Relaxed structures from a DFT study of O on N's site next to a vacancy of Al in AlN (P63mc)

They can include metastable forms, forms that only their symmetry keeps from distorting, and reference structures, such as a clean host or a free molecule. Many lattices were held, and may come from another functional. Learned potentials proposed many of the starting structures, and made any amorphous part.

A supercell with the defect (79 Al, 79 N and 1 O atoms, charge -1, net moment 1 μB), relaxed in HSE06:
159
Lattice="-12.4285 0 0 6.2142 -5.3817 9.9579 -1.5536 13.4542 0" pbc="T T T"
Al -6.22 1.798 0.006
Al -3.107 1.793 0.001
Al -10.867 4.487 0.007
Al -7.772 4.479 0.003
Al -4.664 4.482 0.005
Al -9.32 7.175 0.003
Al -6.222 7.167 0.011
Al -10.877 9.868 0.002
Al -7.774 9.866 0.011
Al -9.322 12.562 0.003
Al -6.215 12.568 0.015
Al -3.107 12.565 0.008
N -10.874 -0.899 1.897
N -7.769 -0.894 1.901
N -4.668 -0.888 1.913
N -1.547 -0.891 1.908
N -9.328 1.786 1.88
N -6.219 1.796 1.906
N -3.104 1.794 1.904
N 0.006 1.787 1.881
N -10.871 4.502 1.913
N -7.766 4.488 1.884
N -4.661 4.478 1.903
N -1.554 4.485 1.884
N -9.32 7.176 1.906
N -6.215 7.165 1.912
N -3.105 7.167 1.906
N 0 7.176 1.902
N -10.875 9.867 1.905
N -7.775 9.873 1.911
N -4.662 9.867 1.865
N -1.549 9.871 1.9
Al 0.014 3.588 2.444
Al -10.868 0.899 2.49
Al -7.779 0.906 2.506
Al -4.664 0.905 2.499
Al -1.546 0.902 2.494
Al -6.227 3.593 2.506
Al -3.103 3.591 2.491
Al -10.872 6.287 2.484
Al -7.769 6.266 2.491
Al -4.66 6.273 2.49
Al -1.551 6.274 2.481
Al -9.32 8.972 2.496
Al -6.208 8.972 2.467
Al -3.114 8.975 2.462
Al -0.002 8.975 2.489
Al -10.873 11.664 2.49
Al -7.771 11.666 2.497
Al -4.661 11.654 2.467
Al -1.551 11.663 2.49
Al -9.317 3.582 2.55
N -9.194 3.502 4.346
N -0.21 3.463 4.31
O 1.545 6.56 4.287
N -9.318 -1.797 4.391
N -6.208 -1.798 4.395
N -3.108 -1.798 4.379
N 0.001 -1.79 4.391
N -7.755 0.865 4.4
N -4.655 0.904 4.397
N -1.553 0.89 4.395
N 1.56 0.882 4.389
N -6.188 3.597 4.4
N -3.103 3.597 4.394
N -7.786 6.277 4.388
N -4.654 6.281 4.393
N -1.529 6.286 4.388
N -9.315 8.978 4.396
N -6.212 8.965 4.379
N -3.106 8.973 4.376
N -0.008 8.988 4.39
Al -7.762 -0.904 4.986
Al -4.658 -0.894 4.973
Al -1.558 -0.904 4.974
Al 1.561 -0.899 4.982
Al 0.024 1.749 5.013
Al -9.316 1.824 4.978
Al -6.224 1.801 4.977
Al -3.101 1.8 4.984
Al -7.808 4.458 4.979
Al -4.661 4.488 4.988
Al -1.575 4.515 5.021
Al -9.32 7.179 4.977
Al -6.223 7.168 4.969
Al -3.102 7.184 4.972
Al 0 7.202 4.981
Al -7.76 9.865 4.974
Al -4.662 9.863 4.966
Al -1.56 9.874 4.974
Al 1.555 9.869 4.978
N -6.213 -3.592 6.877
N -3.107 -3.592 6.869
N -0.002 -3.588 6.875
N 3.105 -3.587 6.878
N -7.765 -0.906 6.888
N -4.659 -0.898 6.876
N -1.557 -0.901 6.876
N 1.553 -0.901 6.883
N -6.212 1.793 6.883
N -3.106 1.795 6.884
N -0.002 1.782 6.895
N 3.108 1.778 6.888
N -7.763 4.484 6.887
N -4.658 4.485 6.888
N -1.564 4.488 6.898
N -9.338 7.172 6.861
N -6.218 7.171 6.872
N -3.102 7.175 6.874
N 0.009 7.181 6.864
N 1.531 4.487 7.132
Al 3.074 3.599 7.438
Al -6.21 -1.797 7.468
Al -3.109 -1.797 7.464
Al -0.001 -1.794 7.467
Al 3.106 -1.794 7.47
Al -7.772 0.899 7.464
Al -4.662 0.898 7.467
Al -1.554 0.894 7.474
Al 1.561 0.901 7.478
Al -6.222 3.591 7.467
Al -3.109 3.588 7.481
Al 0.016 3.595 7.486
Al 1.548 6.247 7.485
Al -7.781 6.268 7.458
Al -4.661 6.279 7.465
Al -1.542 6.28 7.474
Al -6.213 8.963 7.459
Al -3.106 8.97 7.465
Al 0.001 8.97 7.468
Al 3.103 8.963 7.46
N -4.659 -4.489 9.355
N -1.553 -4.483 9.362
N 1.548 -4.476 9.37
N 4.662 -4.48 9.361
N -6.206 -1.794 9.371
N -3.111 -1.797 9.361
N -0.002 -1.795 9.365
N 3.105 -1.796 9.369
N -4.659 0.897 9.37
N -1.561 0.889 9.37
N 1.552 0.892 9.38
N 4.666 0.891 9.369
N -6.208 3.588 9.373
N -3.114 3.588 9.379
N -0.042 3.563 9.408
N 3.137 3.568 9.386
N -7.772 6.284 9.365
N -4.659 6.281 9.367
N -1.552 6.284 9.374
N 1.551 6.324 9.404
Al -6.21 -3.594 9.944
Al 4.661 -0.898 9.947
Al 1.552 4.482 9.86
Al -3.11 -3.59 9.957
Al -6.215 1.794 9.954
Al 3.112 1.793 9.957
Al 4.659 4.482 9.952
Al -6.217 7.175 9.953
